Relaxed surfaces of CdSiAg2S4 (I-42m)

Miller indices refer to the conventional cell with roughly a = 5.5 Å, c = 11.8 Å. A slab's termination, or an adsorbate's site, needn't be the most stable one. Unless it was free, the lattice is the bulk crystal's, which may come from another functional.

A (103) slab (8 Ag, 4 Cd, 16 S and 4 Si atoms), relaxed in r2SCAN+rVV10 with the first 13 atoms held:
32
Lattice="5.5182 0 0 -2.7591 10.0838 0 0 0 26.5913" pbc="T T F"
S 1.557 6.037 11.096
Ag 2.759 8.224 11.512
S 3.961 0.035 12.131
Cd 0 2.05 12.3
S 3.961 4.065 12.469
Ag 0 5.959 13.088
S -1.202 8.146 13.503
Si 0 9.869 13.876
S 1.557 1.508 14.248
Ag 2.759 3.694 14.664
S 1.202 5.589 15.282
Cd 2.759 7.604 15.452
S 1.202 9.619 15.621
S 1.581 7.191 7.347
S 4.44 0.604 7.596
Si 2.394 8.851 8.171
Ag -0.315 2.536 8.914
S 3.81 4.599 8.866
Cd -0.082 6.481 9.15
S -1.439 8.74 9.401
Ag 3.109 0.538 9.731
S 1.65 2.533 10.397
Si 2.781 4.337 10.699
Ag 0.195 1.346 16.505
S 4.295 3.606 16.643
Si -0.064 5.375 17.023
S -1.031 7.277 17.321
Ag -0.234 10.016 17.47
Cd 2.32 2.996 18.149
Ag 2.671 6.417 18.521
S 1.045 1.068 18.879
S 0.851 5 18.914

A (103) slab (16 Ag, 8 Cd, 32 S and 8 Si atoms), relaxed in r2SCAN+rVV10 with the first 22 atoms held:
64
Lattice="5.5182 0 0 0 20.1677 0 0 0 27.0069" pbc="T T F"
S 3.961 4.564 11.758
S 1.202 14.648 11.758
Cd 0 6.579 11.928
Cd 2.759 16.663 11.928
S 3.961 8.594 12.097
S 1.202 18.678 12.097
Ag 2.759 0.405 12.716
Ag 0 10.489 12.716
S 1.557 2.591 13.131
S 4.316 12.675 13.131
Si 2.759 4.314 13.503
Si 0 14.398 13.503
S 1.557 6.037 13.876
S 4.316 16.121 13.876
Ag 2.759 8.224 14.291
Ag 0 18.308 14.291
S 3.961 0.035 14.91
S 1.202 10.118 14.91
Cd 0 2.05 15.079
Cd 2.759 12.133 15.079
S 3.961 4.065 15.249
S 1.202 14.148 15.249
S 3.996 5.054 7.267
S 2.399 14.549 7.884
Si 4.492 3.251 8.211
Ag 5.009 6.973 8.448
Ag 2.436 17.076 8.451
S 1.232 19.31 8.526
S 3.784 9.216 8.564
Cd 2.749 1.215 8.843
S 0.988 3.263 8.882
S 3.99 13.8 9.065
Cd 4.797 11.369 9.329
Ag 0.522 15.308 9.328
Ag 2.886 5.055 9.533
S 1.503 7.161 9.967
S 4.464 17.199 9.987
Si 0.08 18.977 10.3
Si 2.685 8.917 10.352
S 1.504 10.703 10.678
S 4.344 0.472 10.758
Ag 0.098 2.615 11.132
Ag 2.904 12.815 11.091
Ag 0.145 5.897 15.916
Ag 2.857 16.097 15.875
S 1.585 18.24 16.248
S 4.263 8.009 16.329
Si 5.444 9.795 16.655
Si 2.839 19.904 16.707
S 1.705 1.514 17.02
S 4.262 11.551 17.04
Ag 0.127 13.658 17.474
Ag 3.281 3.404 17.679
Cd 2.038 7.343 17.678
S 1.231 4.912 17.942
S 3.747 15.45 18.125
Cd 5.508 17.497 18.164
S 1.025 9.497 18.442
S 3.991 19.57 18.481
Ag 5.195 1.636 18.556
Ag 2.25 11.74 18.559
Si 1.733 15.462 18.796
S 5.158 4.163 19.123
S 1.237 13.658 19.74

A (103) slab (12 Ag, 6 Cd, 24 S and 6 Si atoms), relaxed in r2SCAN+rVV10 with the first 16 atoms held:
48
Lattice="5.5182 0 0 -2.7591 10.0838 0 0 0 32.8948" pbc="T T F"
S -1.202 8.146 13.503
Si 0 9.869 13.876
S 1.557 1.508 14.248
Ag 2.759 3.694 14.664
S 1.202 5.589 15.282
Cd 2.759 7.604 15.452
S 1.202 9.619 15.621
Ag 0 1.43 16.24
S 4.316 3.616 16.655
Si 0 5.339 17.028
S -1.202 7.062 17.4
Ag 0 9.249 17.815
S 1.202 1.059 18.434
Cd 2.759 3.074 18.603
S 1.202 5.089 18.773
Ag 2.759 6.984 19.391
S 1.511 7.233 7.38
S 4.398 0.653 7.583
Si 2.326 8.9 8.192
Ag -0.354 2.588 8.915
S 3.746 4.632 8.861
Cd -0.154 6.518 9.168
S -1.508 8.783 9.425
Ag 3.102 0.539 9.732
S 1.618 2.527 10.387
Si 2.729 4.342 10.698
S 1.47 6.014 11.125
Ag 2.749 8.12 11.534
S 3.956 0.005 12.111
Cd -0.011 2.026 12.3
S 3.944 4.052 12.443
Ag -0.06 5.927 13.142
S 1.578 9.158 19.78
Si -0.012 0.824 20.168
S 4.217 2.465 20.618
Ag -0.033 4.595 20.923
S -1.557 6.547 21.617
Cd -0.004 8.578 21.707
S 1.323 0.597 21.832
S 1.51 4.634 22.944
Ag 2.891 2.376 23.016
Si 2.673 6.399 23.334
S 1.721 8.312 23.597
Ag -0.099 0.998 23.691
Cd -0.434 4.068 24.491
Ag -0.11 7.469 24.803
S 3.992 2.037 25.233
S 3.589 6.047 25.233
